Relaxed point defects in Hf5BN4 (I4/m)

Each is one defect in a periodic cell, named by the atoms that it adds and removes. Nearby atoms may have rearranged, and its site needn't be the most stable one. Unless it was free, the lattice is the bulk crystal's, which may come from another functional.

Lu in place of one Hf atom (B8Hf39LuN32), relaxed in r2SCAN:
80
Lattice="-7.2628 7.2628 0 7.2628 0 9.1281 14.5256 14.5256 18.2561" pbc="T T T"
N -1.44 4.368 2.284
Hf -5.085 7.974 2.28
Hf 1.455 2.922 4.572
N 0.738 5.07 4.565
N -2.192 6.527 4.564
Hf -2.922 8.717 4.563
N 4.367 1.437 6.845
Hf 3.632 3.63 6.848
Hf 0.714 5.087 6.846
N 2.896 5.826 6.846
B 0.001 7.263 6.845
Hf 2.178 7.974 6.848
Hf -0.715 9.439 6.839
N -1.44 11.631 6.844
N 6.482 2.178 9.128
Hf 5.805 4.344 9.128
Hf 2.923 5.8 9.128
N 5.07 6.525 9.128
N 2.214 7.957 9.128
Hf 4.349 8.718 9.128
Lu 1.417 10.159 9.128
N 0.723 12.376 9.128
Hf 7.974 5.089 11.405
Hf 5.087 6.552 11.41
B 7.262 7.264 11.41
N 4.369 8.702 11.413
Hf 6.553 9.443 11.411
Hf 3.635 10.896 11.411
N 5.826 11.633 11.411
N 2.895 13.088 11.412
Hf 2.175 15.236 11.408
N 8.697 2.893 11.459
Hf 10.184 5.807 13.692
Hf 7.264 7.263 13.692
N 9.456 8 13.691
N 6.526 9.455 13.69
Hf 8.718 10.185 13.684
B 3.633 10.895 13.693
Hf 5.81 11.607 13.693
N 8.001 12.333 13.691
N 5.071 13.79 13.692
Hf 4.341 15.98 13.693
N 8.697 10.155 15.925
Hf 12.35 6.552 15.974
N 11.632 8.702 15.972
Hf 10.898 10.896 15.974
Hf 7.974 12.351 15.979
N 10.158 13.088 15.972
B 7.262 14.527 15.974
Hf 9.438 15.236 15.976
Hf 6.553 16.705 15.973
N 5.826 18.896 15.973
Hf 14.523 7.272 18.256
N 13.788 9.463 18.256
B 10.928 10.905 18.256
Hf 13.086 11.611 18.256
Hf 10.185 13.072 18.256
N 12.333 13.787 18.256
Hf 14.522 14.519 18.256
N 9.448 15.262 18.256
Hf 11.603 15.978 18.256
Hf 8.719 17.446 18.256
B 10.895 18.152 18.256
N 8.004 19.596 18.256
N 15.965 10.157 20.532
Hf 15.24 12.35 20.539
Hf 12.349 13.814 20.539
B 14.527 14.526 20.539
N 11.63 15.963 20.539
Hf 13.811 16.701 20.546
Hf 10.895 18.156 20.536
N 10.159 20.351 20.538
Hf 17.447 13.07 22.821
Hf 14.527 14.526 22.821
N 16.719 15.263 22.822
N 13.789 16.718 22.822
B 10.896 18.158 22.819
Hf 13.073 18.87 22.819
Hf 19.612 13.814 25.101
N 15.965 17.42 25.108
